Relaxed structures from a DFT study of an adlayer of OH on Si-terminated PtSi(011) (axes b < a < c)

They can include metastable forms and reference structures, such as a clean host or a free molecule. Learned potentials proposed many of the starting structures, and made any amorphous part.

A slab (H12O12Pt48Si48), relaxed in rev-vdW-DF2 with the first 48 atoms held:
120
Lattice="13.2958 0 0 -5.9615 11.8844 0 0 0 25" pbc="T T F"
Si 6.135 1.099 6
Si 12.101 1.52 6
Si 1.321 4.07 6
Si 7.286 4.491 6
Si -3.494 7.041 6
Si 2.472 7.462 6
Si 4.988 10.012 6
Si -2.342 10.433 6
Pt 3.877 0.831 6.859
Pt 8.06 2.352 6.859
Pt -0.938 3.802 6.859
Pt 3.245 5.323 6.859
Pt 7.544 6.773 6.859
Pt -1.569 8.294 6.859
Pt 2.729 9.744 6.859
Pt 6.912 11.265 6.859
Pt 10.164 0.376 7.21
Pt 1.167 1.826 7.21
Pt 5.35 3.347 7.21
Pt 9.648 4.797 7.21
Pt 0.535 6.318 7.21
Pt 4.834 7.768 7.21
Pt -4.279 9.289 7.21
Pt 0.019 10.739 7.21
Si 7.906 0.108 8.069
Si 10.422 2.658 8.069
Si 3.091 3.079 8.069
Si 5.607 5.629 8.069
Si -1.723 6.051 8.069
Si 0.793 8.601 8.069
Si 6.758 9.022 8.069
Si -4.021 11.572 8.069
Si 4.608 0.151 9.099
Si 7.124 2.701 9.099
Si -0.206 3.122 9.099
Si 2.31 5.672 9.099
Si 8.275 6.093 9.099
Si -2.505 8.643 9.099
Si 3.461 9.065 9.099
Si 5.977 11.615 9.099
Pt 0.567 0.984 9.958
Pt 4.866 2.433 9.958
Pt 9.049 3.955 9.958
Pt 0.051 5.405 9.958
Pt 4.234 6.926 9.958
Pt 8.533 8.376 9.958
Pt -0.58 9.897 9.958
Pt 3.719 11.347 9.958
Pt 6.94 0.468 10.29
Pt 11.194 1.974 10.327
Pt 2.145 3.443 10.294
Pt 6.36 4.931 10.264
Pt -2.672 6.424 10.285
Pt 1.547 7.922 10.3
Pt 5.783 9.384 10.295
Pt -3.282 10.862 10.281
Si 2.867 1.294 11.075
Si 8.947 1.636 11.08
Si -1.916 4.278 11.131
Si 4.109 4.661 11.13
Si 6.506 7.243 11.055
Si -0.701 7.592 11.134
Si 1.7 10.22 11.116
Si 7.784 10.56 11.086
Si 0.762 4.528 12.209
Si 3.163 7.183 12.218
Si -1.687 10.108 12.207
Si 4.452 10.569 12.213
Si -0.426 1.226 12.301
Si 5.545 1.538 12.266
Si 7.953 4.151 12.252
Si 9.233 7.532 12.284
Pt 5.623 3.837 12.912
Pt 9.942 5.245 12.887
Pt 0.813 6.783 12.946
Pt 0.307 11.146 12.975
Pt 10.555 0.957 13.135
Pt 7.873 1.922 13.116
Pt 1.569 2.386 13.096
Pt 7.238 6.377 13.072
Pt 5.135 8.314 13.103
Pt -3.965 9.827 13.095
Pt 3.565 0.394 13.159
Pt -1.703 7.959 13.238
Pt 2.532 9.516 13.197
Pt 6.71 10.81 13.191
Pt -1.173 3.458 13.272
Pt 3.036 4.952 13.274
Si 1.324 0.143 14.133
Si 3.815 2.756 14.113
Si 9.835 3.125 14.128
Si 7.411 8.598 14.089
Si -0.486 5.462 14.504
Si 3.253 11.446 14.54
Si 4.401 6.535 14.562
Si -0.173 9.386 14.56
O -1.719 6.331 15.26
H -2.029 10.402 15.293
O 8.114 0.524 15.388
H 5.897 5.07 15.42
H 1.658 8.186 15.43
H 4.603 9.944 15.516
H 1.178 4.416 15.574
O 3.33 7.3 15.62
O 4.13 2.549 15.728
O 9.423 3.288 15.718
O 5.492 5.922 15.68
O 7.608 8.41 15.723
O 0.864 8.721 15.661
O -1.239 9.986 15.693
O 1.172 0.344 15.772
O 0.405 4.966 15.809
O 4.03 10.687 15.79
H 7.417 0.058 15.889
H 8.988 2.496 16.091
H -1.474 6.747 16.111
H 7.16 7.623 16.094
H 3.588 1.879 16.183
H -5.294 11.55 16.255
H 3.33 6.914 16.516

A slab (H12O12Pt48Si48), relaxed in rev-vdW-DF2 with the first 48 atoms held:
120
Lattice="13.2958 0 0 -5.9615 11.8844 0 0 0 25" pbc="T T F"
Si 6.135 1.099 6
Si 12.101 1.52 6
Si 1.321 4.07 6
Si 7.286 4.491 6
Si -3.494 7.041 6
Si 2.472 7.462 6
Si 4.988 10.012 6
Si -2.342 10.433 6
Pt 3.877 0.831 6.859
Pt 8.06 2.352 6.859
Pt -0.938 3.802 6.859
Pt 3.245 5.323 6.859
Pt 7.544 6.773 6.859
Pt -1.569 8.294 6.859
Pt 2.729 9.744 6.859
Pt 6.912 11.265 6.859
Pt 10.164 0.376 7.21
Pt 1.167 1.826 7.21
Pt 5.35 3.347 7.21
Pt 9.648 4.797 7.21
Pt 0.535 6.318 7.21
Pt 4.834 7.768 7.21
Pt -4.279 9.289 7.21
Pt 0.019 10.739 7.21
Si 7.906 0.108 8.069
Si 10.422 2.658 8.069
Si 3.091 3.079 8.069
Si 5.607 5.629 8.069
Si -1.723 6.051 8.069
Si 0.793 8.601 8.069
Si 6.758 9.022 8.069
Si -4.021 11.572 8.069
Si 4.608 0.151 9.099
Si 7.124 2.701 9.099
Si -0.206 3.122 9.099
Si 2.31 5.672 9.099
Si 8.275 6.093 9.099
Si -2.505 8.643 9.099
Si 3.461 9.065 9.099
Si 5.977 11.615 9.099
Pt 0.567 0.984 9.958
Pt 4.866 2.433 9.958
Pt 9.049 3.955 9.958
Pt 0.051 5.405 9.958
Pt 4.234 6.926 9.958
Pt 8.533 8.376 9.958
Pt -0.58 9.897 9.958
Pt 3.719 11.347 9.958
Pt 11.173 1.97 10.238
Pt 6.968 0.469 10.32
Pt 2.134 3.455 10.316
Pt 6.353 4.937 10.252
Pt -2.673 6.409 10.267
Pt 1.537 7.882 10.27
Pt 5.791 9.416 10.312
Pt -3.278 10.87 10.254
Si 2.834 1.291 11.066
Si -1.918 4.258 11.095
Si 4.109 4.652 11.126
Si 6.495 7.251 11.073
Si -0.689 7.566 11.104
Si 1.786 10.198 11.095
Si 7.764 10.596 11.128
Si 8.974 1.61 11.172
Si -0.436 1.217 12.235
Si 5.551 1.528 12.234
Si 7.954 4.088 12.244
Si 0.739 4.579 12.239
Si 3.211 7.135 12.227
Si 9.219 7.45 12.243
Si -1.655 10.081 12.262
Si 4.319 10.602 12.456
Pt 5.626 3.805 12.861
Pt 9.937 5.2 12.864
Pt -4.005 9.733 12.861
Pt 10.598 1.019 12.998
Pt 0.384 11.191 12.979
Pt 3.577 0.419 13.086
Pt 1.51 2.366 13.132
Pt 7.242 6.36 13.085
Pt 0.871 6.822 13.127
Pt 5.187 8.32 13.101
Pt 2.463 9.241 13.117
Pt -1.183 3.457 13.227
Pt -1.756 7.855 13.152
Pt 7.839 1.863 13.266
Pt 3.065 4.922 13.284
Pt 6.71 10.853 13.27
Si 3.792 2.695 14.051
Si 9.816 3.066 14.122
Si 7.442 8.643 14.06
Si 0.227 9.017 14.116
Si 0.807 0.493 14.543
Si -0.485 5.416 14.531
Si 4.523 6.463 14.529
Si 7.35 0.3 14.985
O 5.828 5.741 15.328
O -1.692 6.33 15.264
H 3.396 11.271 15.313
O -3.888 11.614 15.359
H -0.808 1.66 15.612
H 1.03 4.151 15.59
H -2.45 5.828 15.626
H 2.777 7.406 15.625
O 4.162 2.366 15.667
O 7.705 8.303 15.668
O -0.021 9.121 15.742
O -0.046 1.091 15.833
O 9.762 3.412 15.752
O 0.311 4.768 15.827
O 3.63 6.976 15.825
O 2.581 11.43 15.827
H 5.44 1.012 15.956
H 6.246 6.335 15.986
H 2.378 0.24 16.136
H 4.517 3.141 16.145
H 8.274 8.937 16.142
H -0.078 10.011 16.142
O 6.206 0.425 16.165
H 9.077 2.965 16.279

A slab (H16O16Pt48Si48), relaxed in rev-vdW-DF2 with the first 48 atoms held:
128
Lattice="13.2958 0 0 -5.9615 11.8844 0 0 0 25" pbc="T T F"
Si 6.135 1.099 6
Si 12.101 1.52 6
Si 1.321 4.07 6
Si 7.286 4.491 6
Si -3.494 7.041 6
Si 2.472 7.462 6
Si 4.988 10.012 6
Si -2.342 10.433 6
Pt 3.877 0.831 6.859
Pt 8.06 2.352 6.859
Pt -0.938 3.802 6.859
Pt 3.245 5.323 6.859
Pt 7.544 6.773 6.859
Pt -1.569 8.294 6.859
Pt 2.729 9.744 6.859
Pt 6.912 11.265 6.859
Pt 10.164 0.376 7.21
Pt 1.167 1.826 7.21
Pt 5.35 3.347 7.21
Pt 9.648 4.797 7.21
Pt 0.535 6.318 7.21
Pt 4.834 7.768 7.21
Pt -4.279 9.289 7.21
Pt 0.019 10.739 7.21
Si 7.906 0.108 8.069
Si 10.422 2.658 8.069
Si 3.091 3.079 8.069
Si 5.607 5.629 8.069
Si -1.723 6.051 8.069
Si 0.793 8.601 8.069
Si 6.758 9.022 8.069
Si -4.021 11.572 8.069
Si 4.608 0.151 9.099
Si 7.124 2.701 9.099
Si -0.206 3.122 9.099
Si 2.31 5.672 9.099
Si 8.275 6.093 9.099
Si -2.505 8.643 9.099
Si 3.461 9.065 9.099
Si 5.977 11.615 9.099
Pt 0.567 0.984 9.958
Pt 4.866 2.433 9.958
Pt 9.049 3.955 9.958
Pt 0.051 5.405 9.958
Pt 4.234 6.926 9.958
Pt 8.533 8.376 9.958
Pt -0.58 9.897 9.958
Pt 3.719 11.347 9.958
Pt 6.916 0.424 10.226
Pt 11.149 1.985 10.322
Pt 2.147 3.445 10.295
Pt 6.367 4.953 10.315
Pt -2.697 6.369 10.329
Pt 1.544 7.927 10.33
Pt 5.824 9.381 10.304
Pt -3.256 10.899 10.335
Si 8.863 1.661 11.113
Si 4.114 4.634 11.1
Si -0.703 7.594 11.075
Si 1.759 10.225 11.145
Si 7.778 10.606 11.133
Si 2.885 1.308 11.156
Si -1.936 4.262 11.169
Si 6.563 7.243 11.152
Si -0.611 1.361 12.214
Si 5.768 1.555 12.201
Si 7.893 4.339 12.239
Si 0.855 4.637 12.205
Si 3.177 7.263 12.177
Si 9.33 7.477 12.2
Si 4.492 10.485 12.194
Si -1.733 10.21 12.264
Pt 1.456 2.316 12.931
Pt 5.571 3.813 12.945
Pt -4.051 9.731 12.943
Pt 0.308 11.167 12.912
Pt 10.379 0.842 12.967
Pt 5.171 8.242 12.962
Pt 7.925 2.19 13.142
Pt 9.929 5.213 13.063
Pt 0.944 6.944 13.127
Pt -1.711 7.984 13.126
Pt 3.157 5.11 13.208
Pt 6.807 11.087 13.234
Pt 3.762 0.69 13.259
Pt -1.069 3.686 13.278
Pt 7.403 6.621 13.296
Pt 2.554 9.464 13.301
Si 0.282 9.091 14.158
Si 0.896 0.679 14.549
Si 4.65 6.517 14.538
Si 4.416 2.585 14.611
Si -0.232 5.554 14.606
Si 8.031 8.573 14.625
Si 3.326 11.395 14.615
Si 9.762 4.198 15.207
O 8.535 3.058 15.375
O 5.886 5.799 15.448
O 6.827 9.473 15.439
O -3.822 11.797 15.395
O -1.421 6.361 15.474
H 2.954 7.606 15.54
H 5.016 10.161 15.549
O 8.174 0.305 15.629
H 6.178 1.517 15.574
O 3.214 3.317 15.556
H 1.349 4.222 15.592
H -0.837 1.704 15.657
O -0.028 1.18 15.832
O 5.348 1.96 15.842
H 8.748 2.185 15.773
O 11.088 3.364 15.848
O 0.587 4.792 15.834
O 3.717 7.054 15.807
O -0.129 9.097 15.79
O 4.27 10.744 15.811
O 8.895 8.041 15.923
H -1.091 7.13 15.988
H 9.219 7.105 15.961
H -0.77 9.79 16.035
H 2.319 0.334 16.258
H -1.564 3.908 16.344
O 9.317 5.365 16.334
H 5.984 6.258 16.305
H 7.158 9.83 16.289
H 3.56 3.605 16.423
H 2.185 11.754 16.503
H 8.491 5.106 16.78

A slab (H16O16Pt48Si48), relaxed in rev-vdW-DF2 with the first 48 atoms held:
128
Lattice="13.2958 0 0 -5.9615 11.8844 0 0 0 25" pbc="T T F"
Si 6.135 1.099 6
Si 12.101 1.52 6
Si 1.321 4.07 6
Si 7.286 4.491 6
Si -3.494 7.041 6
Si 2.472 7.462 6
Si 4.988 10.012 6
Si -2.342 10.433 6
Pt 3.877 0.831 6.859
Pt 8.06 2.352 6.859
Pt -0.938 3.802 6.859
Pt 3.245 5.323 6.859
Pt 7.544 6.773 6.859
Pt -1.569 8.294 6.859
Pt 2.729 9.744 6.859
Pt 6.912 11.265 6.859
Pt 10.164 0.376 7.21
Pt 1.167 1.826 7.21
Pt 5.35 3.347 7.21
Pt 9.648 4.797 7.21
Pt 0.535 6.318 7.21
Pt 4.834 7.768 7.21
Pt -4.279 9.289 7.21
Pt 0.019 10.739 7.21
Si 7.906 0.108 8.069
Si 10.422 2.658 8.069
Si 3.091 3.079 8.069
Si 5.607 5.629 8.069
Si -1.723 6.051 8.069
Si 0.793 8.601 8.069
Si 6.758 9.022 8.069
Si -4.021 11.572 8.069
Si 4.608 0.151 9.099
Si 7.124 2.701 9.099
Si -0.206 3.122 9.099
Si 2.31 5.672 9.099
Si 8.275 6.093 9.099
Si -2.505 8.643 9.099
Si 3.461 9.065 9.099
Si 5.977 11.615 9.099
Pt 0.567 0.984 9.958
Pt 4.866 2.433 9.958
Pt 9.049 3.955 9.958
Pt 0.051 5.405 9.958
Pt 4.234 6.926 9.958
Pt 8.533 8.376 9.958
Pt -0.58 9.897 9.958
Pt 3.719 11.347 9.958
Pt 6.92 0.434 10.238
Pt 2.12 3.426 10.245
Pt 5.827 9.37 10.227
Pt 11.171 1.991 10.299
Pt -2.677 6.361 10.316
Pt 1.587 7.94 10.319
Pt 6.345 4.958 10.377
Pt -3.275 10.898 10.353
Si 2.861 1.312 11.143
Si 8.881 1.677 11.071
Si 4.08 4.645 11.12
Si -0.673 7.587 11.052
Si 7.741 10.603 11.131
Si -1.91 4.249 11.247
Si 6.565 7.25 11.205
Si 1.765 10.226 11.152
Si 5.612 1.566 12.185
Si 0.867 4.65 12.16
Si 9.187 7.414 12.188
Si 4.486 10.514 12.195
Si -0.638 1.455 12.262
Si 7.939 4.219 12.278
Si 3.264 7.262 12.316
Si -1.795 10.152 12.262
Pt 10.364 0.87 12.917
Pt 1.48 2.318 12.914
Pt 5.206 8.393 12.878
Pt 0.254 11.149 12.869
Pt 9.957 5.21 13.008
Pt 0.942 7.019 13.046
Pt -1.805 7.916 13.045
Pt -4.152 9.665 12.959
Pt 7.818 2.033 13.083
Pt 5.584 3.87 13.145
Pt 3.048 5.055 13.122
Pt 3.687 0.585 13.231
Pt 6.806 11.142 13.231
Pt 2.512 9.51 13.323
Pt -0.919 3.795 13.412
Pt 7.269 6.444 13.402
Si 0.165 9.075 14.118
Si 0.998 0.646 14.543
Si 7.952 8.399 14.62
Si 3.252 11.453 14.58
Si 4.52 2.371 14.685
Si 0.177 5.545 14.721
Si 5.756 5.52 14.958
H 10.829 2.146 15.102
Si 9.874 4.179 15.143
H 4.192 7.098 15.146
O -3.662 11.711 15.268
O 8.03 0.465 15.375
H 6.225 1.003 15.442
O 11.119 3.036 15.419
H 2.665 3.479 15.505
O 1.582 4.9 15.45
O 8.58 3.261 15.633
O 6.781 9.189 15.553
H 4.953 10.331 15.59
O 5.491 1.578 15.749
O 4.498 6.331 15.677
O -0.269 9.088 15.711
H 8.349 1.316 15.768
H -0.417 1.91 15.833
O 3.399 2.879 15.774
O 9.089 7.936 15.801
H -3.422 8.518 15.814
O 4.209 10.926 15.821
O 0.224 1.177 15.906
H 7.755 3.736 15.926
H 2.65 0.302 16.05
O -0.623 6.26 15.982
H 1.999 5.478 16.12
H 9.696 6.22 16.114
H -0.404 8.172 16.055
H -1.542 5.919 16.19
O 6.393 4.707 16.275
O 10.178 5.366 16.273
H 7.111 9.437 16.438
H 5.852 4.642 17.081

A slab (H16O16Pt48Si48), relaxed in rev-vdW-DF2 with the first 48 atoms held:
128
Lattice="13.2958 0 0 -5.9615 11.8844 0 0 0 25" pbc="T T F"
Si 6.135 1.099 6
Si 12.101 1.52 6
Si 1.321 4.07 6
Si 7.286 4.491 6
Si -3.494 7.041 6
Si 2.472 7.462 6
Si 4.988 10.012 6
Si -2.342 10.433 6
Pt 3.877 0.831 6.859
Pt 8.06 2.352 6.859
Pt -0.938 3.802 6.859
Pt 3.245 5.323 6.859
Pt 7.544 6.773 6.859
Pt -1.569 8.294 6.859
Pt 2.729 9.744 6.859
Pt 6.912 11.265 6.859
Pt 10.164 0.376 7.21
Pt 1.167 1.826 7.21
Pt 5.35 3.347 7.21
Pt 9.648 4.797 7.21
Pt 0.535 6.318 7.21
Pt 4.834 7.768 7.21
Pt -4.279 9.289 7.21
Pt 0.019 10.739 7.21
Si 7.906 0.108 8.069
Si 10.422 2.658 8.069
Si 3.091 3.079 8.069
Si 5.607 5.629 8.069
Si -1.723 6.051 8.069
Si 0.793 8.601 8.069
Si 6.758 9.022 8.069
Si -4.021 11.572 8.069
Si 4.608 0.151 9.099
Si 7.124 2.701 9.099
Si -0.206 3.122 9.099
Si 2.31 5.672 9.099
Si 8.275 6.093 9.099
Si -2.505 8.643 9.099
Si 3.461 9.065 9.099
Si 5.977 11.615 9.099
Pt 0.567 0.984 9.958
Pt 4.866 2.433 9.958
Pt 9.049 3.955 9.958
Pt 0.051 5.405 9.958
Pt 4.234 6.926 9.958
Pt 8.533 8.376 9.958
Pt -0.58 9.897 9.958
Pt 3.719 11.347 9.958
Pt 6.916 0.421 10.228
Pt 11.144 1.992 10.311
Pt 2.157 3.454 10.295
Pt 6.347 4.911 10.266
Pt -2.703 6.395 10.343
Pt 1.554 7.923 10.318
Pt 5.83 9.383 10.323
Pt -3.26 10.878 10.338
Si 2.879 1.301 11.14
Si 8.86 1.653 11.113
Si 4.116 4.639 11.106
Si 6.53 7.228 11.108
Si -0.694 7.6 11.081
Si 1.752 10.212 11.136
Si 7.797 10.592 11.139
Si -1.921 4.274 11.151
Si -0.597 1.371 12.199
Si 5.771 1.52 12.202
Si 7.898 4.3 12.184
Si 0.884 4.656 12.202
Si 3.296 7.306 12.23
Si 9.263 7.475 12.245
Si 4.464 10.514 12.208
Si -1.847 10.179 12.316
Pt 1.472 2.33 12.925
Pt 5.571 3.77 12.924
Pt 0.243 11.11 12.866
Pt 10.372 0.877 12.964
Pt 9.939 5.186 13.024
Pt 7.929 2.192 13.149
Pt 7.347 6.443 13.127
Pt 0.998 6.955 13.113
Pt -1.744 7.941 13.123
Pt -4.168 9.681 13.064
Pt 3.736 0.684 13.246
Pt 3.201 5.125 13.22
Pt 5.324 8.379 13.163
Pt 6.737 11.061 13.203
Pt -1.045 3.689 13.257
Pt 2.554 9.474 13.287
Si 0.255 9.06 14.132
Si 0.826 0.691 14.524
Si 4.394 2.58 14.602
Si -0.189 5.552 14.58
Si 4.672 6.547 14.555
Si 7.303 8.946 14.629
Si 3.243 11.46 14.598
Si 9.743 4.248 15.19
O 5.955 5.796 15.339
O 8.518 3.105 15.376
O -1.386 6.366 15.43
O -3.886 11.809 15.361
O 7.956 0.322 15.496
H 6.14 1.458 15.537
H -0.866 1.798 15.628
O 3.217 3.34 15.554
H 1.377 4.218 15.593
H 8.614 7.187 15.58
H 2.904 7.471 15.587
O -0.065 1.26 15.795
O 5.316 1.913 15.815
H 8.744 2.253 15.801
O 0.617 4.8 15.819
H 6.53 6.449 15.812
O 3.708 6.973 15.836
O 7.881 7.821 15.751
O -0.115 9.069 15.775
O 6.629 9.929 15.848
H 5.011 10.528 15.803
O 11.051 3.423 15.875
H -1.059 7.133 15.949
O 4.108 10.931 15.89
H -0.682 9.814 16.047
H 2.243 0.334 16.232
O 9.281 5.475 16.232
H -1.596 3.983 16.344
H 3.581 3.662 16.402
H 1.977 11.816 16.393
H 7.029 9.823 16.732
H 8.62 5.175 16.88

A slab (H16O16Pt48Si48), relaxed in rev-vdW-DF2 with the first 48 atoms held:
128
Lattice="13.2958 0 0 -5.9615 11.8844 0 0 0 25" pbc="T T F"
Si 6.135 1.099 6
Si 12.101 1.52 6
Si 1.321 4.07 6
Si 7.286 4.491 6
Si -3.494 7.041 6
Si 2.472 7.462 6
Si 4.988 10.012 6
Si -2.342 10.433 6
Pt 3.877 0.831 6.859
Pt 8.06 2.352 6.859
Pt -0.938 3.802 6.859
Pt 3.245 5.323 6.859
Pt 7.544 6.773 6.859
Pt -1.569 8.294 6.859
Pt 2.729 9.744 6.859
Pt 6.912 11.265 6.859
Pt 10.164 0.376 7.21
Pt 1.167 1.826 7.21
Pt 5.35 3.347 7.21
Pt 9.648 4.797 7.21
Pt 0.535 6.318 7.21
Pt 4.834 7.768 7.21
Pt -4.279 9.289 7.21
Pt 0.019 10.739 7.21
Si 7.906 0.108 8.069
Si 10.422 2.658 8.069
Si 3.091 3.079 8.069
Si 5.607 5.629 8.069
Si -1.723 6.051 8.069
Si 0.793 8.601 8.069
Si 6.758 9.022 8.069
Si -4.021 11.572 8.069
Si 4.608 0.151 9.099
Si 7.124 2.701 9.099
Si -0.206 3.122 9.099
Si 2.31 5.672 9.099
Si 8.275 6.093 9.099
Si -2.505 8.643 9.099
Si 3.461 9.065 9.099
Si 5.977 11.615 9.099
Pt 0.567 0.984 9.958
Pt 4.866 2.433 9.958
Pt 9.049 3.955 9.958
Pt 0.051 5.405 9.958
Pt 4.234 6.926 9.958
Pt 8.533 8.376 9.958
Pt -0.58 9.897 9.958
Pt 3.719 11.347 9.958
Pt 6.92 0.437 10.236
Pt 2.122 3.426 10.245
Pt 5.829 9.372 10.229
Pt 11.171 1.986 10.291
Pt -2.675 6.356 10.328
Pt 1.582 7.941 10.313
Pt 6.348 4.956 10.377
Pt -3.274 10.898 10.356
Si 2.857 1.311 11.146
Si 8.881 1.682 11.057
Si 4.084 4.645 11.117
Si -0.678 7.589 11.064
Si 1.765 10.225 11.144
Si 7.748 10.598 11.143
Si 6.568 7.25 11.194
Si -1.909 4.242 11.26
Si 5.595 1.563 12.181
Si 0.874 4.666 12.153
Si 9.189 7.417 12.199
Si 4.499 10.503 12.189
Si -0.644 1.472 12.26
Si 7.946 4.213 12.286
Si 3.264 7.258 12.307
Si -1.801 10.155 12.274
Pt 10.355 0.86 12.893
Pt 1.482 2.328 12.913
Pt 5.205 8.383 12.88
Pt 0.259 11.153 12.858
Pt 9.964 5.217 13.032
Pt 0.951 7.031 13.04
Pt -4.163 9.652 12.981
Pt 7.807 2.015 13.067
Pt 5.585 3.861 13.143
Pt 3.053 5.051 13.12
Pt -1.802 7.922 13.065
Pt 3.685 0.59 13.24
Pt 6.808 11.159 13.231
Pt 2.521 9.515 13.313
Pt -0.887 3.819 13.428
Pt 7.257 6.447 13.382
Si 0.175 9.086 14.115
Si 0.992 0.664 14.543
Si 7.902 8.409 14.647
Si 3.245 11.463 14.57
Si 4.527 2.37 14.695
Si 0.221 5.56 14.736
H 10.82 2.042 14.919
Si 5.736 5.526 14.938
Si 9.91 4.101 15.11
H 4.202 7.126 15.13
O -3.654 11.728 15.229
O 8.027 0.484 15.364
H 6.232 1.002 15.449
O 11.097 2.892 15.358
O 1.658 4.949 15.438
H 2.689 3.501 15.527
O 6.753 9.332 15.488
H 4.963 10.37 15.577
O 8.601 3.274 15.711
O 4.482 6.348 15.662
O -0.182 9.135 15.72
H 8.352 1.327 15.767
O 5.5 1.58 15.758
H -0.487 1.846 15.831
O 3.419 2.893 15.79
H 9.363 7.11 15.847
O 4.204 10.945 15.812
O 0.219 1.174 15.911
H 7.754 3.762 15.903
O 8.84 7.933 15.929
H 2.654 0.255 16.047
H 2.153 5.576 16.004
O -0.557 6.293 16.007
H -0.383 8.241 16.083
H -1.487 5.983 16.174
O 6.377 4.717 16.259
O 10.262 5.285 16.276
H 7.033 9.492 16.411
H 5.806 4.593 17.038
H 10.039 5.013 17.186

A slab (H17O17Pt48Si48), relaxed in rev-vdW-DF2 with the first 48 atoms held:
130
Lattice="13.2958 0 0 -5.9615 11.8844 0 0 0 25" pbc="T T F"
Si 6.135 1.099 6
Si 12.101 1.52 6
Si 1.321 4.07 6
Si 7.286 4.491 6
Si -3.494 7.041 6
Si 2.472 7.462 6
Si 4.988 10.012 6
Si -2.342 10.433 6
Pt 3.877 0.831 6.859
Pt 8.06 2.352 6.859
Pt -0.938 3.802 6.859
Pt 3.245 5.323 6.859
Pt 7.544 6.773 6.859
Pt -1.569 8.294 6.859
Pt 2.729 9.744 6.859
Pt 6.912 11.265 6.859
Pt 10.164 0.376 7.21
Pt 1.167 1.826 7.21
Pt 5.35 3.347 7.21
Pt 9.648 4.797 7.21
Pt 0.535 6.318 7.21
Pt 4.834 7.768 7.21
Pt -4.279 9.289 7.21
Pt 0.019 10.739 7.21
Si 7.906 0.108 8.069
Si 10.422 2.658 8.069
Si 3.091 3.079 8.069
Si 5.607 5.629 8.069
Si -1.723 6.051 8.069
Si 0.793 8.601 8.069
Si 6.758 9.022 8.069
Si -4.021 11.572 8.069
Si 4.608 0.151 9.099
Si 7.124 2.701 9.099
Si -0.206 3.122 9.099
Si 2.31 5.672 9.099
Si 8.275 6.093 9.099
Si -2.505 8.643 9.099
Si 3.461 9.065 9.099
Si 5.977 11.615 9.099
Pt 0.567 0.984 9.958
Pt 4.866 2.433 9.958
Pt 9.049 3.955 9.958
Pt 0.051 5.405 9.958
Pt 4.234 6.926 9.958
Pt 8.533 8.376 9.958
Pt -0.58 9.897 9.958
Pt 3.719 11.347 9.958
Pt 6.338 4.899 10.244
Pt 6.912 0.425 10.263
Pt 11.141 1.984 10.307
Pt 2.162 3.442 10.304
Pt 1.545 7.932 10.289
Pt 5.836 9.379 10.324
Pt -3.274 10.866 10.316
Pt -2.684 6.416 10.375
Si 2.907 1.289 11.128
Si 8.864 1.661 11.132
Si -1.91 4.271 11.131
Si 4.111 4.653 11.146
Si 6.532 7.215 11.088
Si 1.714 10.211 11.133
Si 7.804 10.579 11.145
Si -0.708 7.635 11.155
Si -0.576 1.366 12.189
Si 7.879 4.356 12.168
Si 0.943 4.569 12.193
Si 3.229 7.342 12.194
Si 4.55 10.54 12.188
Si 5.908 1.524 12.268
Si 9.367 7.468 12.281
Si -1.856 10.265 12.256
Pt 1.504 2.268 12.942
Pt 5.59 3.815 12.912
Pt 0.874 6.856 12.897
Pt 10.415 0.893 12.977
Pt 9.946 5.148 13.031
Pt 0.262 11.07 12.994
Pt 7.389 6.501 13.105
Pt 5.307 8.383 13.149
Pt -4.153 9.663 13.095
Pt 3.838 0.752 13.232
Pt 8.021 2.276 13.193
Pt -1.021 3.673 13.228
Pt 2.625 9.599 13.209
Pt 6.785 11.071 13.219
Pt 3.187 5.222 13.277
Pt -1.68 8.133 13.266
Si -0.283 5.621 14.507
Si 0.867 0.668 14.579
Si 4.368 2.7 14.604
Si 7.295 8.89 14.608
Si 3.264 11.534 14.615
Si 4.382 6.825 14.676
Si -0.381 9.612 14.753
Si 9.76 4.267 15.224
O -1.493 6.457 15.338
O 8.514 3.142 15.408
O 8.008 0.399 15.542
O 3.174 3.5 15.511
H 1.414 8.349 15.485
H -2.247 10.679 15.521
O -3.873 11.823 15.495
H 6.076 1.595 15.61
H 12.416 1.747 15.618
H 1.261 4.343 15.61
H 8.559 7.089 15.611
O 3.132 7.513 15.59
O 7.777 7.684 15.701
O -0.06 1.252 15.821
O 0.48 4.906 15.806
O 5.368 6.197 15.849
O 0.62 8.834 15.809
O 6.635 9.864 15.847
H 5.007 10.497 15.765
O 5.264 2.08 15.858
H 8.706 2.289 15.852
O 11.046 3.421 15.906
H 6.286 6.564 15.867
O -1.458 10.2 15.855
O 4.094 10.869 15.874
H -1.177 6.949 16.123
H 3.551 3.85 16.344
H -1.514 3.95 16.273
O 9.305 5.499 16.267
H 2.089 0.263 16.417
H 1.93 11.808 16.389
H 3.446 7.821 16.462
H 7.022 9.715 16.73
H 8.654 5.202 16.928
